Relaxed surfaces of CdLu2Se4 (Fd-3m)

Miller indices refer to the conventional cell with roughly a = 11.5 Å. A slab's termination, or an adsorbate's site, needn't be the most stable one. Unless it was free, the lattice is the bulk crystal's, which may come from another functional.

A (100) slab (8 Cd, 16 Lu and 32 Se atoms), relaxed in r2SCAN+rVV10 with the first 26 atoms held:
56
Lattice="8.1305 0 0 0 16.2611 0 0 0 26.7383" pbc="T T F"
Se 1.912 2.033 11.847
Se 6.219 2.033 11.847
Se 1.912 10.163 11.847
Se 6.219 10.163 11.847
Lu 0 0 11.932
Lu 0 4.065 11.932
Lu 0 8.131 11.932
Lu 0 12.196 11.932
Se 1.912 6.098 12.017
Se 6.219 6.098 12.017
Se 1.912 14.228 12.017
Se 6.219 14.228 12.017
Cd 4.065 2.033 13.369
Cd 4.065 10.163 13.369
Se 0 4.186 14.721
Se 0 8.01 14.721
Se 0 12.317 14.721
Se 0 16.14 14.721
Lu 2.033 6.098 14.806
Lu 6.098 6.098 14.806
Lu 2.033 14.228 14.806
Lu 6.098 14.228 14.806
Se 4.065 4.186 14.892
Se 4.065 8.01 14.892
Se 4.065 12.317 14.892
Se 4.065 16.14 14.892
Se 4.065 4.034 8.694
Se 4.065 8.162 8.694
Se 4.065 0.206 8.838
Se 4.065 11.99 8.838
Cd 0 14.228 8.889
Se 0 0.387 9.018
Se 0 11.809 9.018
Se 0 3.859 9.147
Se 0 8.337 9.147
Lu 2.177 2.203 9.206
Lu 5.954 2.203 9.206
Lu 2.177 9.993 9.206
Lu 5.954 9.993 9.206
Cd 4.065 14.228 10.234
Cd 4.065 6.098 10.37
Cd 0 2.229 16.499
Cd 0 9.966 16.499
Lu 4.065 0.357 17.515
Lu 4.065 11.839 17.515
Lu 4.065 4.164 17.553
Se 2.147 6.098 17.588
Se 5.983 6.098 17.588
Lu 4.065 8.032 17.553
Cd 0 14.228 17.675
Se 2.436 14.228 17.715
Se 5.694 14.228 17.715
Se 2.156 2.108 18.002
Se 5.974 2.108 18.002
Se 2.156 10.087 18.002
Se 5.974 10.087 18.002

A (310) slab (12 Cd, 24 Lu and 48 Se atoms), relaxed in r2SCAN+rVV10 with the first 28 atoms held:
84
Lattice="11.4983 0 0 0 18.1805 0 0 0 25.4012" pbc="T T F"
Lu 0 5.454 11.31
Se 8.709 5.562 11.256
Lu 5.749 14.544 11.31
Se 8.538 14.652 11.256
Se 2.789 5.346 11.364
Se 2.96 14.436 11.364
Se 11.413 8.127 12.111
Se 5.835 17.217 12.111
Cd 7.186 3.636 12.219
Lu 8.624 8.181 12.219
Cd 10.061 12.726 12.219
Lu 8.624 17.271 12.219
Se 5.835 8.235 12.327
Se 11.413 17.325 12.327
Lu 0 1.818 13.128
Se 2.789 1.926 13.074
Lu 5.749 10.908 13.128
Se 2.96 11.016 13.074
Se 8.709 1.71 13.182
Se 8.538 10.8 13.182
Se 0.085 4.491 13.929
Se 5.664 13.581 13.929
Cd 4.312 0 14.037
Lu 2.875 4.545 14.037
Cd 1.437 9.09 14.037
Lu 2.875 13.635 14.037
Se 5.664 4.599 14.145
Se 0.085 13.689 14.145
Se 8.311 3.954 7.358
Se 8.936 13.044 7.358
Se 3.196 3.641 7.676
Se 2.554 12.731 7.676
Lu 5.666 4.186 8.157
Lu 0.083 13.277 8.157
Se 5.97 6.781 8.458
Se 11.277 15.872 8.458
Lu 8.656 6.367 8.691
Se 11.382 6.399 8.707
Se 5.865 15.489 8.707
Lu 8.591 15.457 8.691
Cd 9.391 2.377 9.044
Cd 7.856 11.467 9.044
Se 2.967 0.162 9.229
Se 2.782 9.252 9.229
Se 8.834 9.072 9.52
Se 8.414 18.162 9.52
Lu 0.157 8.936 9.596
Lu 5.592 18.026 9.596
Lu 2.846 2.731 10.128
Lu 2.903 11.821 10.128
Cd 4.183 7.375 10.309
Cd 1.566 16.465 10.309
Se 5.687 2.602 10.355
Se 0.063 11.692 10.355
Se 0.014 2.767 10.518
Se 5.735 11.857 10.518
Lu 5.737 7.279 15.043
Se 8.53 7.412 14.958
Lu 0.012 16.369 15.043
Se 8.718 16.503 14.958
Se 2.923 7.144 15.052
Se 2.826 16.234 15.052
Lu 8.467 1.013 15.734
Lu 8.78 10.104 15.734
Se 11.304 0.891 15.878
Cd 9.943 5.462 15.948
Se 5.944 9.981 15.878
Cd 7.305 14.552 15.948
Se 5.802 0.885 16.12
Se 11.445 9.975 16.12
Se 3.075 3.401 16.628
Lu 5.857 3.606 16.598
Se 2.675 12.491 16.628
Lu 11.391 12.696 16.598
Cd 0.386 3.205 16.902
Cd 5.363 12.295 16.902
Se 8.529 3.423 17.002
Se 8.718 12.514 17.002
Lu 2.794 5.922 17.4
Lu 2.955 15.012 17.4
Se 5.469 6.168 17.65
Se 0.28 15.258 17.65
Se 0.142 5.531 18.042
Se 5.607 14.621 18.042
